Relaxed structures from a DFT study of one He atom in amorphous Si4O5N2

They can include metastable forms, forms that only their symmetry keeps from distorting, and reference structures, such as a clean host or a free molecule. Many lattices were held, and may come from another functional. Learned potentials proposed many of the starting structures, and made any amorphous part.

A cell of the film with one added He (1 He, 20 N, 50 O and 40 Si atoms), relaxed in r2SCAN+rVV10:
111
Lattice="11.6007 0.2662 -0.1371 0.2662 11.3805 0.1104 -0.1371 0.1104 11.2703" pbc="T T T"
O 8.314 3.031 0.292
N 5.741 4.025 0.461
O 10.586 6.4 0.519
Si 4.748 7.853 0.472
Si 4.115 3.385 0.618
O 5.85 6.681 0.608
O 3.058 4.6 0.7
O 3.298 7.211 0.794
Si 2.242 5.99 0.856
O 10.112 9.178 1.024
Si 4.368 10.628 1.124
Si 7.141 3.483 1.327
O 4.815 9.119 1.465
N 0.147 0.639 1.59
O 5.224 0.159 1.687
O 2.944 11.075 1.738
N 9.032 11.566 1.656
O 4.067 2.544 1.995
Si 11.101 5.974 1.976
Si 10.224 0.902 2.198
O 10.746 4.391 2.203
Si 9.409 10.009 2.233
N 6.679 2.21 2.339
O 8.038 4.44 2.339
N 1.231 5.934 2.299
Si 1.492 0.094 2.603
Si 5.164 1.5 2.581
Si 7.891 1.119 2.805
N 9.396 2.118 3.015
Si 9.417 3.839 2.993
O 10.167 6.823 2.979
O 10.655 10.761 3.224
N 8.705 9.084 3.452
O 1.465 10.112 3.599
O 1.836 1.254 3.656
O 2.149 3.841 3.789
Si 1.76 5.405 3.882
O 4.619 1.108 4.032
O 6.244 8.641 4.019
N 7.519 11.486 4.008
Si 9.7 7.87 4.099
Si 7.329 9.904 4.311
Si 11.73 10.11 4.337
O 9.643 4.401 4.5
O 3.042 6.211 4.492
Si 1.882 2.51 4.68
N 11.22 8.54 4.751
N 0.456 5.567 5.053
Si 11.06 4.453 5.283
O 8.924 7.143 5.305
N 0.372 2.713 5.436
O 11.625 11.184 5.523
Si 4.247 1.018 5.569
Si 5.866 8.435 5.603
O 4.289 8.197 5.753
N 3.112 2.289 5.893
Si 3.311 6.942 5.934
Si 0.355 7.068 5.943
N 6.732 9.844 6.007
O 3.629 11.069 6.066
O 6.592 7.223 6.446
O 1.857 7.539 6.359
O 5.563 0.973 6.526
Si 8.18 7.184 6.759
N 10.741 4.293 6.967
O 3.953 5.944 7.039
Si 0.059 2.591 7.146
Si 11.668 11.238 7.135
N 11.032 7.157 7.241
Si 6.728 11.078 7.156
O 11.064 1.396 7.461
Si 2.912 2.525 7.587
O 8.751 8.462 7.618
Si 3.112 10.94 7.604
O 8.246 11.51 7.64
N 8.626 5.842 7.696
O 10.761 10.047 7.72
O 1.557 10.578 7.708
Si 10.33 5.655 7.841
O 6.249 4.615 7.859
O 1.396 2.951 7.978
Si 4.693 5.013 8.14
Si 10.322 8.528 8.076
O 3.895 3.628 8.182
O 3.922 9.742 8.298
N 3.145 1.022 8.378
Si 7.655 4.847 8.652
N 6.337 10.662 8.857
O 8.549 3.526 9.009
Si 7.936 11.19 9.233
O 10.768 5.562 9.393
O 4.67 5.671 9.641
Si 4.911 10.025 9.556
N 10.68 8.294 9.765
O 7.918 1.171 9.922
O 8.796 10.079 10.024
Si 2.95 1.057 10.093
O 7.263 5.561 10.078
Si 8.785 2.477 10.235
O 4.983 8.574 10.279
Si 11.183 6.767 10.386
O 1.354 0.995 10.48
O 10.357 2.074 10.506
O 11.266 10.885 10.618
O 3.513 2.456 10.717
Si 10.199 9.658 10.708
N 4.099 11.044 10.718
He 5.796 1.53 10.818
Si 5.818 5.574 10.812
O 1.163 6.358 10.835
Si -0.099 0.723 11.107

A cell of the film with one added He (1 He, 20 N, 50 O and 40 Si atoms), relaxed in r2SCAN+rVV10:
111
Lattice="11.6342 0.0814 0.1284 0.0726 10.8882 0.2181 0.1301 0.2292 11.4062" pbc="T T T"
O 5.054 1.826 0.3
N 9.285 4.688 0.33
Si 1.466 6.443 0.342
N 11.439 3.099 0.432
O 6.729 4.925 0.531
O 7.67 2.469 0.608
N 0.693 7.98 0.633
Si 6.583 1.27 0.711
N 9.663 7.396 0.663
O 4.345 5.202 1.328
Si 9.146 8.897 1.348
Si 9.531 5.862 1.528
N 1.885 5.861 1.926
O 6.924 0.551 2.128
Si 10.94 3.354 2.105
Si 0.237 8.678 2.138
O 10.423 9.517 2.143
N 10.913 5.096 2.326
O 4.085 7.691 2.331
O 7.841 8.629 2.253
Si 3.51 6.114 2.354
O 1.292 9.884 2.471
O 8.304 6.036 2.567
O 9.46 2.979 2.755
O 0.356 2.367 2.856
Si 0.544 5.82 3.022
Si 7.807 7.393 3.302
O 5.427 2.138 3.445
O 3.127 0.464 3.464
N 11.593 7.491 3.46
Si 6.719 1.076 3.665
O 6.316 7.255 3.835
O 3.908 6.02 3.941
Si 4.713 7.48 3.871
Si 1.838 10.481 3.867
Si 4.404 1.129 4.239
Si 9.035 2.981 4.344
O 8.078 1.618 4.371
O 0.879 5.037 4.414
O 8.931 7.747 4.392
Si 0.298 2.044 4.477
N 0.515 0.338 4.691
Si 10.473 7.531 4.802
O 4.408 8.723 4.84
O 1.859 9.17 4.846
N 5.786 10.947 4.86
O 7.98 4.088 4.956
O 1.62 2.742 5.11
N 10.603 3.157 5.183
O 3.917 1.744 5.628
O 10.8 8.918 5.565
Si 11.417 4.696 5.723
O 10.564 6.119 5.673
Si 0.543 9.631 5.715
O 3.726 4.32 5.83
Si 5.252 9.686 5.847
Si 2.932 2.931 6.009
O 5.152 6.639 6.143
O 7.681 6.4 6.188
Si 7.629 4.791 6.39
He 8.786 10.604 6.437
O 6.487 8.854 6.51
Si 4.628 5.243 6.782
Si 6.502 7.276 6.832
O 0.483 4.339 7.081
O 4.241 10.21 7.055
O 0.913 9.083 7.183
N 6.126 4.459 7.294
O 8.92 4.464 7.287
O 2.546 2.795 7.56
O 3.672 5.809 7.965
O 9.643 2.289 8.338
Si 1.357 3.609 8.293
O 6.535 7.027 8.434
O 11.309 11.007 8.442
Si 3.778 10.107 8.617
Si 9.175 3.784 8.705
Si 0.575 9.606 8.66
Si 10.08 0.905 9.023
O 5.596 2.444 9.013
Si 6.113 3.984 8.992
O 0.677 2.483 9.227
N 2.116 9.976 9.241
O 8.813 10.921 9.166
N 4.577 8.754 9.275
O 10.465 4.458 9.422
O 2.056 4.564 9.421
Si 3.395 5.489 9.527
N 3.927 0.505 9.603
N 7.742 4.02 9.635
Si 6.091 8.041 9.62
O 11.289 8.677 9.726
O 7.375 8.964 9.804
N 4.954 4.87 10.024
Si 5.253 1.365 10.175
Si 7.919 10.355 10.368
O 10.634 1.117 10.549
N 2.92 6.785 10.641
N 6.662 0.505 10.703
Si 0.353 1.902 10.716
Si 2.666 10.718 10.706
Si 3.974 8.176 10.801
N 0.211 6.065 10.881
Si 10.928 4.712 10.954
N 5.514 7.396 11.112
Si 11.203 7.77 11.089
O 1.559 0.879 11.186
Si 7.961 4.162 11.346
Si 5.444 5.717 11.471
O 3.304 9.46 11.592
O 8.922 10.153 11.603

A cell of the film with one added He (1 He, 20 N, 50 O and 40 Si atoms), relaxed in r2SCAN+rVV10:
111
Lattice="11.6342 0.0814 0.1284 0.0726 10.8882 0.2181 0.1301 0.2292 11.4062" pbc="T T T"
O 5.062 1.823 0.302
N 9.284 4.693 0.329
Si 1.465 6.442 0.344
N 11.436 3.099 0.433
O 6.726 4.922 0.533
O 7.677 2.469 0.606
N 0.695 7.978 0.639
Si 6.593 1.269 0.71
N 9.663 7.4 0.664
O 4.342 5.201 1.329
Si 9.147 8.9 1.35
Si 9.53 5.864 1.528
N 1.883 5.859 1.928
O 6.933 0.552 2.129
Si 10.938 3.354 2.106
Si 0.238 8.679 2.142
O 10.425 9.519 2.144
N 10.91 5.097 2.327
O 4.081 7.69 2.332
O 7.843 8.632 2.255
Si 3.508 6.113 2.356
O 1.294 9.885 2.475
O 8.301 6.038 2.564
O 9.458 2.977 2.759
O 0.355 2.369 2.858
Si 0.542 5.82 3.024
Si 7.805 7.394 3.301
O 5.434 2.137 3.447
O 3.129 0.463 3.469
N 11.593 7.492 3.465
Si 6.726 1.072 3.667
O 6.314 7.257 3.833
O 3.908 6.02 3.942
Si 4.711 7.481 3.871
Si 1.84 10.482 3.872
Si 4.409 1.129 4.241
Si 9.036 2.975 4.349
O 8.086 1.606 4.381
O 0.877 5.037 4.416
O 8.929 7.743 4.393
Si 0.3 2.046 4.479
N 0.515 0.34 4.694
Si 10.471 7.534 4.805
O 4.407 8.723 4.841
O 1.856 9.17 4.851
N 5.788 10.945 4.859
O 7.977 4.081 4.957
O 1.623 2.742 5.109
N 10.604 3.158 5.186
O 3.922 1.746 5.629
O 10.791 8.926 5.564
Si 11.416 4.698 5.726
O 10.564 6.122 5.678
Si 0.539 9.633 5.717
O 3.725 4.322 5.831
Si 5.256 9.684 5.847
Si 2.934 2.931 6.01
O 5.151 6.64 6.143
O 7.678 6.396 6.187
Si 7.627 4.787 6.39
O 6.493 8.852 6.507
Si 4.627 5.245 6.783
Si 6.502 7.274 6.831
O 0.483 4.34 7.082
O 4.247 10.21 7.056
O 0.905 9.078 7.185
N 6.123 4.459 7.295
O 8.918 4.458 7.287
O 2.547 2.795 7.561
O 3.67 5.81 7.966
O 9.634 2.285 8.341
Si 1.357 3.609 8.294
O 6.532 7.027 8.433
O 11.316 11.014 8.439
He 9.421 7.057 8.455
Si 3.782 10.108 8.617
Si 9.172 3.782 8.706
Si 0.578 9.611 8.661
Si 10.081 0.902 9.021
O 5.598 2.444 9.014
Si 6.111 3.986 8.993
O 0.676 2.483 9.227
N 2.12 9.981 9.237
O 8.822 10.905 9.158
N 4.577 8.754 9.276
O 10.464 4.452 9.423
O 2.055 4.564 9.422
Si 3.394 5.489 9.528
N 3.932 0.505 9.606
N 7.74 4.024 9.635
Si 6.09 8.039 9.621
O 11.295 8.691 9.737
O 7.375 8.96 9.808
N 4.952 4.869 10.026
Si 5.259 1.365 10.176
Si 7.924 10.352 10.364
O 10.633 1.116 10.547
N 2.918 6.785 10.643
N 6.672 0.508 10.699
Si 0.351 1.902 10.716
Si 2.668 10.72 10.705
Si 3.973 8.176 10.802
N 0.209 6.068 10.88
Si 10.926 4.713 10.954
N 5.512 7.394 11.114
Si 11.206 7.775 11.093
O 1.559 0.88 11.184
Si 7.961 4.164 11.347
Si 5.442 5.715 11.473
O 3.302 9.461 11.592
O 8.926 10.155 11.602

A cell of the film with one added He (1 He, 20 N, 50 O and 40 Si atoms), relaxed in r2SCAN+rVV10:
111
Lattice="11.6342 0.0814 0.1284 0.0726 10.8882 0.2181 0.1301 0.2292 11.4062" pbc="T T T"
O 5.065 1.822 0.301
N 9.283 4.691 0.329
Si 1.466 6.445 0.343
N 11.433 3.097 0.433
O 6.726 4.918 0.533
O 7.68 2.465 0.604
N 0.692 7.981 0.633
Si 6.594 1.266 0.709
N 9.663 7.397 0.662
O 4.345 5.208 1.331
Si 9.146 8.898 1.345
He 2.751 2.834 1.445
Si 9.529 5.863 1.528
N 1.883 5.864 1.928
O 6.934 0.55 2.128
Si 10.934 3.353 2.106
Si 0.236 8.68 2.138
O 10.422 9.519 2.141
O 7.841 8.631 2.249
N 10.91 5.097 2.326
O 4.081 7.696 2.334
Si 3.508 6.119 2.356
O 1.291 9.886 2.472
O 8.301 6.038 2.564
O 9.453 2.98 2.759
O 0.347 2.365 2.857
Si 0.541 5.822 3.022
Si 7.804 7.396 3.299
O 5.434 2.135 3.443
O 3.128 0.463 3.465
N 11.59 7.493 3.461
Si 6.725 1.071 3.666
O 6.314 7.26 3.833
O 3.907 6.023 3.943
Si 4.711 7.483 3.873
Si 1.838 10.482 3.868
Si 4.408 1.129 4.238
Si 9.034 2.976 4.349
O 8.084 1.606 4.381
O 0.876 5.039 4.414
O 8.928 7.747 4.39
Si 0.297 2.046 4.479
N 0.516 0.34 4.693
Si 10.469 7.535 4.803
O 4.405 8.724 4.844
O 1.855 9.169 4.845
N 5.787 10.945 4.858
O 7.976 4.081 4.959
O 1.622 2.743 5.105
N 10.603 3.158 5.186
O 3.921 1.747 5.625
O 10.792 8.925 5.564
Si 11.415 4.699 5.725
O 10.563 6.123 5.675
Si 0.54 9.632 5.715
O 3.725 4.322 5.831
Si 5.255 9.686 5.848
Si 2.932 2.932 6.007
O 5.152 6.64 6.143
O 7.679 6.398 6.185
Si 7.627 4.789 6.391
O 6.491 8.854 6.508
Si 4.628 5.245 6.783
Si 6.503 7.276 6.83
O 0.482 4.34 7.081
O 4.245 10.213 7.056
O 0.909 9.079 7.181
N 6.124 4.459 7.295
O 8.919 4.465 7.288
O 2.544 2.794 7.558
O 3.672 5.81 7.967
O 9.64 2.289 8.337
Si 1.357 3.609 8.292
O 6.535 7.026 8.432
O 11.314 11.009 8.439
Si 3.78 10.108 8.617
Si 9.174 3.784 8.705
Si 0.577 9.606 8.659
Si 10.08 0.904 9.017
O 5.597 2.443 9.014
Si 6.112 3.984 8.993
O 0.676 2.484 9.227
N 2.118 9.977 9.238
O 8.817 10.914 9.153
N 4.578 8.753 9.275
O 10.464 4.458 9.422
O 2.056 4.563 9.42
Si 3.395 5.488 9.528
N 3.929 0.504 9.606
N 7.741 4.02 9.635
Si 6.092 8.039 9.618
O 11.29 8.678 9.726
O 7.377 8.96 9.801
N 4.952 4.868 10.026
Si 5.258 1.362 10.176
Si 7.924 10.352 10.36
O 10.631 1.116 10.544
N 2.92 6.785 10.642
N 6.67 0.503 10.699
Si 0.349 1.901 10.715
Si 2.665 10.718 10.705
Si 3.975 8.175 10.8
N 0.211 6.065 10.882
Si 10.927 4.712 10.954
N 5.516 7.394 11.111
Si 11.204 7.771 11.089
O 1.556 0.878 11.183
Si 7.962 4.161 11.346
Si 5.444 5.716 11.473
O 3.303 9.459 11.591
O 8.928 10.152 11.595

A cell of the film with one added He (1 He, 20 N, 50 O and 40 Si atoms), relaxed in r2SCAN+rVV10:
111
Lattice="11.6342 0.0814 0.1284 0.0726 10.8882 0.2181 0.1301 0.2292 11.4062" pbc="T T T"
O 5.053 1.815 0.305
N 9.284 4.689 0.33
Si 1.463 6.443 0.343
N 11.437 3.098 0.432
O 6.727 4.928 0.532
O 7.667 2.472 0.612
N 0.691 7.979 0.635
Si 6.587 1.268 0.708
N 9.661 7.397 0.663
O 4.342 5.201 1.329
Si 9.144 8.897 1.351
Si 9.529 5.862 1.528
N 1.882 5.86 1.927
O 6.929 0.545 2.123
Si 10.938 3.354 2.105
Si 0.235 8.678 2.14
O 10.421 9.516 2.145
N 10.91 5.096 2.326
O 4.082 7.689 2.333
O 7.84 8.627 2.256
Si 3.507 6.112 2.355
O 1.291 9.884 2.472
O 8.301 6.034 2.566
O 9.459 2.977 2.757
O 0.356 2.369 2.856
Si 0.541 5.82 3.023
Si 7.804 7.39 3.303
O 5.434 2.133 3.443
O 3.126 0.464 3.465
N 11.591 7.491 3.464
Si 6.724 1.066 3.661
O 6.314 7.252 3.835
O 3.906 6.017 3.942
Si 4.71 7.477 3.873
Si 1.837 10.481 3.868
Si 4.408 1.126 4.236
Si 9.035 2.972 4.346
O 8.085 1.602 4.371
O 0.876 5.036 4.415
O 8.928 7.741 4.394
Si 0.3 2.045 4.477
N 0.514 0.339 4.691
Si 10.47 7.532 4.805
O 4.403 8.718 4.843
O 1.854 9.169 4.846
N 5.785 10.938 4.85
O 7.975 4.074 4.96
O 1.624 2.74 5.108
N 10.604 3.156 5.185
O 3.924 1.743 5.625
O 10.79 8.925 5.563
Si 11.416 4.696 5.725
O 10.564 6.121 5.678
Si 0.538 9.632 5.714
O 3.726 4.319 5.832
Si 5.254 9.681 5.844
Si 2.935 2.928 6.009
O 5.154 6.637 6.144
O 7.681 6.393 6.188
Si 7.626 4.784 6.391
O 6.493 8.851 6.505
Si 4.628 5.243 6.784
Si 6.505 7.273 6.831
He 7.083 1.215 7.031
O 0.483 4.337 7.081
O 4.247 10.209 7.054
O 0.906 9.078 7.181
N 6.124 4.458 7.297
O 8.917 4.454 7.288
O 2.546 2.791 7.559
O 3.67 5.809 7.965
O 9.633 2.282 8.349
Si 1.358 3.607 8.292
O 6.538 7.027 8.434
O 11.321 11.013 8.441
Si 3.781 10.104 8.615
Si 9.17 3.781 8.709
Si 0.577 9.605 8.659
Si 10.085 0.899 9.025
O 5.581 2.453 9.021
Si 6.108 3.988 8.996
O 0.675 2.484 9.227
N 2.119 9.974 9.238
O 8.832 10.897 9.163
N 4.576 8.749 9.273
O 10.461 4.456 9.422
O 2.056 4.562 9.42
Si 3.393 5.49 9.528
N 3.931 0.5 9.602
N 7.738 4.02 9.637
Si 6.091 8.039 9.621
O 11.289 8.68 9.727
O 7.372 8.963 9.808
N 4.952 4.875 10.027
Si 5.253 1.365 10.176
Si 7.924 10.353 10.365
O 10.638 1.111 10.551
N 2.917 6.785 10.642
N 6.673 0.515 10.691
Si 0.354 1.902 10.716
Si 2.667 10.717 10.703
Si 3.972 8.175 10.8
N 0.209 6.066 10.88
Si 10.926 4.711 10.953
N 5.512 7.397 11.115
Si 11.202 7.772 11.09
O 1.563 0.881 11.184
Si 7.959 4.164 11.348
Si 5.442 5.719 11.474
O 3.302 9.459 11.591
O 8.919 10.156 11.608

A cell of the film with one added He (1 He, 20 N, 50 O and 40 Si atoms), relaxed in r2SCAN+rVV10:
111
Lattice="11.6342 0.0814 0.1284 0.0726 10.8882 0.2181 0.1301 0.2292 11.4062" pbc="T T T"
O 5.083 1.804 0.304
N 9.299 4.674 0.322
Si 1.479 6.417 0.34
N 11.446 3.075 0.428
O 6.741 4.906 0.524
O 7.699 2.454 0.59
N 0.708 7.954 0.634
Si 6.617 1.255 0.709
N 9.678 7.377 0.66
O 4.355 5.171 1.321
Si 9.162 8.878 1.344
Si 9.543 5.843 1.524
N 1.894 5.829 1.923
He 4.842 10.082 2.011
O 6.98 0.555 2.131
Si 10.948 3.33 2.102
Si 0.253 8.657 2.136
O 10.44 9.497 2.139
O 7.856 8.612 2.247
N 10.92 5.073 2.325
O 4.087 7.654 2.327
Si 3.52 6.078 2.351
O 1.309 9.863 2.471
O 8.312 6.017 2.555
O 9.469 2.951 2.757
O 0.367 2.349 2.853
Si 0.553 5.797 3.019
Si 7.817 7.373 3.293
O 5.449 2.116 3.444
O 3.133 0.454 3.473
N 11.606 7.469 3.459
Si 6.744 1.056 3.669
O 6.325 7.234 3.824
O 3.923 5.986 3.938
Si 4.721 7.45 3.866
Si 1.848 10.464 3.869
Si 4.422 1.109 4.237
Si 9.05 2.956 4.348
O 8.098 1.59 4.395
O 0.891 5.016 4.412
O 8.94 7.72 4.385
Si 0.313 2.026 4.474
N 0.522 0.32 4.689
Si 10.482 7.512 4.798
O 4.418 8.698 4.831
O 1.867 9.152 4.846
N 5.8 10.921 4.848
O 7.993 4.066 4.95
O 1.639 2.718 5.103
N 10.619 3.139 5.183
O 3.941 1.724 5.629
O 10.8 8.906 5.555
Si 11.43 4.678 5.722
O 10.578 6.103 5.673
Si 0.547 9.612 5.712
O 3.739 4.296 5.827
Si 5.267 9.66 5.837
Si 2.948 2.906 6.006
O 5.165 6.616 6.138
O 7.693 6.378 6.183
Si 7.642 4.768 6.385
O 6.503 8.831 6.499
Si 4.642 5.221 6.778
Si 6.515 7.254 6.826
O 4.259 10.187 7.047
O 0.498 4.319 7.077
O 0.914 9.054 7.177
N 6.139 4.436 7.289
O 8.936 4.441 7.279
O 2.558 2.769 7.556
O 3.683 5.785 7.96
O 9.649 2.267 8.336
Si 1.37 3.585 8.288
O 6.548 7.006 8.428
O 11.323 10.988 8.433
Si 3.796 10.087 8.609
Si 9.188 3.765 8.699
Si 0.588 9.587 8.653
Si 10.091 0.881 9.014
O 5.617 2.42 9.015
Si 6.126 3.962 8.987
O 0.686 2.461 9.221
N 2.131 9.965 9.225
O 8.828 10.892 9.151
N 4.587 8.729 9.266
O 10.479 4.437 9.416
O 2.068 4.537 9.417
Si 3.407 5.463 9.522
N 3.949 0.48 9.604
N 7.756 4.008 9.625
Si 6.102 8.018 9.615
O 11.307 8.661 9.726
O 7.384 8.941 9.801
N 4.966 4.846 10.018
Si 5.276 1.341 10.179
Si 7.937 10.331 10.36
O 10.646 1.091 10.54
N 2.93 6.757 10.636
N 6.687 0.483 10.705
Si 0.362 1.879 10.71
Si 2.678 10.697 10.695
Si 3.981 8.15 10.79
Si 10.94 4.691 10.948
N 0.224 6.044 10.877
N 5.522 7.372 11.107
Si 11.219 7.75 11.088
O 1.571 0.857 11.178
Si 7.977 4.15 11.335
Si 5.454 5.693 11.466
O 3.303 9.431 11.577
O 8.946 10.128 11.591

A cell of the film with one added He (1 He, 20 N, 50 O and 40 Si atoms), relaxed in r2SCAN+rVV10:
111
Lattice="11.6342 0.0814 0.1284 0.0726 10.8882 0.2181 0.1301 0.2292 11.4062" pbc="T T T"
O 5.062 1.84 0.294
N 9.265 4.715 0.34
Si 1.456 6.442 0.34
N 11.413 3.099 0.425
O 6.698 4.932 0.509
O 7.673 2.484 0.605
N 0.694 7.981 0.634
Si 6.591 1.282 0.707
N 9.662 7.418 0.688
O 4.327 5.221 1.306
Si 9.17 8.926 1.379
Si 9.532 5.88 1.548
He 6.426 7.086 1.575
N 1.892 5.882 1.93
O 6.937 0.559 2.121
Si 10.935 3.359 2.102
Si 0.26 8.686 2.141
O 10.466 9.555 2.133
N 10.92 5.101 2.324
Si 3.523 6.137 2.352
O 4.111 7.708 2.351
O 7.915 8.691 2.352
O 1.333 9.876 2.472
O 8.341 6.076 2.624
O 0.354 2.369 2.847
O 9.456 2.988 2.754
Si 0.549 5.828 3.022
O 5.454 2.149 3.44
Si 7.846 7.433 3.374
O 3.144 0.48 3.461
N 11.597 7.5 3.467
Si 6.737 1.074 3.661
O 3.945 6.016 3.933
O 6.348 7.312 3.901
Si 4.734 7.488 3.894
Si 1.863 10.486 3.868
Si 4.423 1.147 4.233
Si 9.039 2.975 4.345
O 8.101 1.598 4.375
O 0.884 5.039 4.411
Si 0.304 2.046 4.467
O 8.953 7.764 4.477
N 0.534 0.344 4.685
Si 10.504 7.542 4.833
O 4.401 8.734 4.853
O 1.882 9.18 4.853
N 5.794 10.955 4.853
O 7.971 4.071 4.954
O 1.625 2.746 5.098
N 10.608 3.157 5.179
O 3.937 1.772 5.616
O 10.828 8.935 5.582
Si 11.425 4.693 5.721
O 10.59 6.125 5.696
Si 0.571 9.646 5.723
O 3.7 4.338 5.832
Si 5.252 9.702 5.847
Si 2.93 2.936 6.004
O 5.143 6.645 6.134
O 7.67 6.386 6.178
Si 7.615 4.778 6.385
O 6.484 8.864 6.51
Si 4.615 5.253 6.778
Si 6.5 7.281 6.809
O 4.239 10.254 7.043
O 0.478 4.323 7.079
O 0.938 9.09 7.189
O 8.905 4.447 7.283
N 6.108 4.456 7.285
O 2.538 2.776 7.553
O 3.657 5.823 7.957
Si 1.346 3.587 8.286
O 9.613 2.277 8.356
O 6.532 7.031 8.409
O 11.292 11.004 8.423
Si 3.764 10.141 8.601
Si 9.155 3.779 8.707
Si 0.57 9.615 8.659
Si 10.066 0.89 9.023
O 5.61 2.424 8.993
Si 6.097 3.972 8.978
O 0.659 2.468 9.221
N 4.551 8.77 9.227
N 2.104 10.011 9.235
O 8.812 10.887 9.168
O 2.035 4.549 9.408
O 10.443 4.455 9.426
Si 3.367 5.478 9.509
N 3.923 0.518 9.61
N 7.724 4.029 9.631
Si 6.06 8.046 9.579
O 11.288 8.687 9.731
O 7.342 8.958 9.823
N 4.918 4.832 10.004
Si 5.258 1.368 10.174
Si 7.91 10.343 10.377
O 10.632 1.094 10.546
N 2.882 6.778 10.608
N 6.665 0.512 10.704
Si 0.338 1.897 10.716
Si 3.934 8.168 10.738
Si 2.661 10.728 10.706
N 0.191 6.07 10.887
Si 10.904 4.72 10.957
N 5.449 7.362 11.022
Si 11.195 7.781 11.098
O 1.555 0.888 11.194
Si 7.947 4.179 11.342
Si 5.408 5.698 11.429
O 3.29 9.446 11.565
O 8.905 10.151 11.62

A cell of the film with one added He (1 He, 20 N, 50 O and 40 Si atoms), relaxed in r2SCAN+rVV10:
111
Lattice="11.4349 -0.0912 0.0639 -0.0918 11.4043 0.1485 0.0654 0.1486 11.1513" pbc="T T T"
O 7.432 5.522 0.284
Si 4.659 2.621 0.385
Si 1.978 7.777 0.419
Si 1.475 10.518 0.404
O 6.221 3.08 0.586
O 0.444 7.333 0.602
Si 7.668 2.357 0.741
N 3.496 3.814 0.915
O 9.157 7.471 0.864
N 2.959 6.522 1.044
N 7.19 0.736 1.097
O 11.007 2.255 1.109
N 2.443 9.309 1.109
O 7.671 9.545 1.224
N 9.732 11.218 1.173
N 4.304 1.188 1.287
O 10.206 5.164 1.261
N 5.603 7.323 1.323
O 0.96 0.057 1.404
Si 10.532 6.766 1.371
Si 5.685 0.292 1.802
Si 11.033 0.773 1.801
Si 8.194 10.951 1.841
Si 6.461 8.714 1.923
O 8.466 3.08 1.958
N 5.272 9.985 1.983
Si 4.181 6.84 2.223
Si 9.261 4.416 2.36
Si 3.622 9.637 2.383
Si 3.282 4.065 2.649
Si 3.382 1.222 2.773
O 8.111 5.459 2.859
O 1.827 1.581 3.049
O 1.707 4.381 3.018
O 10.837 7.115 2.953
O 3.735 8.156 3.106
N 4.325 5.381 3.158
O 7.289 8.114 3.225
O 3.213 10.979 3.248
O 5.762 0.775 3.393
O 10.827 0.914 3.402
O 3.87 2.717 3.372
O 10.368 4.051 3.487
O 7.985 11.047 3.517
Si 7.755 6.695 3.837
Si 0.431 4.252 4.034
Si 0.711 1.438 4.193
Si 7.045 0.5 4.37
Si 10.773 6.877 4.536
Si 5.211 5.24 4.634
O 6.454 6.285 4.732
O 7.747 1.945 4.752
O 0.582 2.884 4.908
O 5.891 3.795 4.94
N 9.104 6.675 4.908
N 0.339 5.62 5.055
O 1.118 0.337 5.266
O -0.022 8.185 5.335
Si 7.161 3.135 5.698
O 4.187 5.596 5.837
He 3.911 8.77 5.779
N 6.252 11.306 6.012
O 8.21 4.318 6.104
Si 8.709 5.839 6.332
Si 0.435 5.598 6.751
Si 0.409 8.391 6.898
O 1.386 9.658 6.945
Si 0.776 11.156 6.877
O 6.685 2.39 7.067
Si 5.815 1.014 7.182
O 10.232 5.769 7.168
O 8.273 10.008 7.282
Si 6.679 10.19 7.301
O 10.626 11.056 7.28
Si 4.439 5.615 7.437
O 4.304 1.544 7.533
N 8.207 6.928 7.506
N 1.102 6.958 7.533
O 0.95 4.33 7.569
O 6.087 8.697 7.558
O 1.598 0.596 7.842
O 5.941 5.992 7.819
N 10.454 8.497 7.926
O 4.045 4.146 7.961
O 3.622 6.834 8.09
Si 9.667 9.999 8.052
Si 6.752 7.344 8.244
Si 9.705 7.006 8.347
O 6.145 11.276 8.435
Si 3.822 2.687 8.608
Si 2.212 6.862 8.855
N 2.194 2.655 9.202
Si 1.265 4.07 9.172
Si 1.427 1.143 9.341
O 9.377 10.397 9.615
N 2.154 5.396 9.819
N 9.807 6.368 9.811
O 4.712 2.512 9.939
N 7.034 7.502 9.934
O 2.222 8.07 9.934
N 11.212 1.063 9.98
O 11.27 3.73 9.958
O 2.352 0.192 10.295
O 4.86 5.721 10.52
O 8.894 2.535 10.698
Si 10.539 2.499 10.701
Si 8.53 6.785 10.734
Si 10.399 10.981 10.72
O 0.222 10.034 10.798
Si 3.346 5.378 11.103
Si 6.145 6.552 11.083
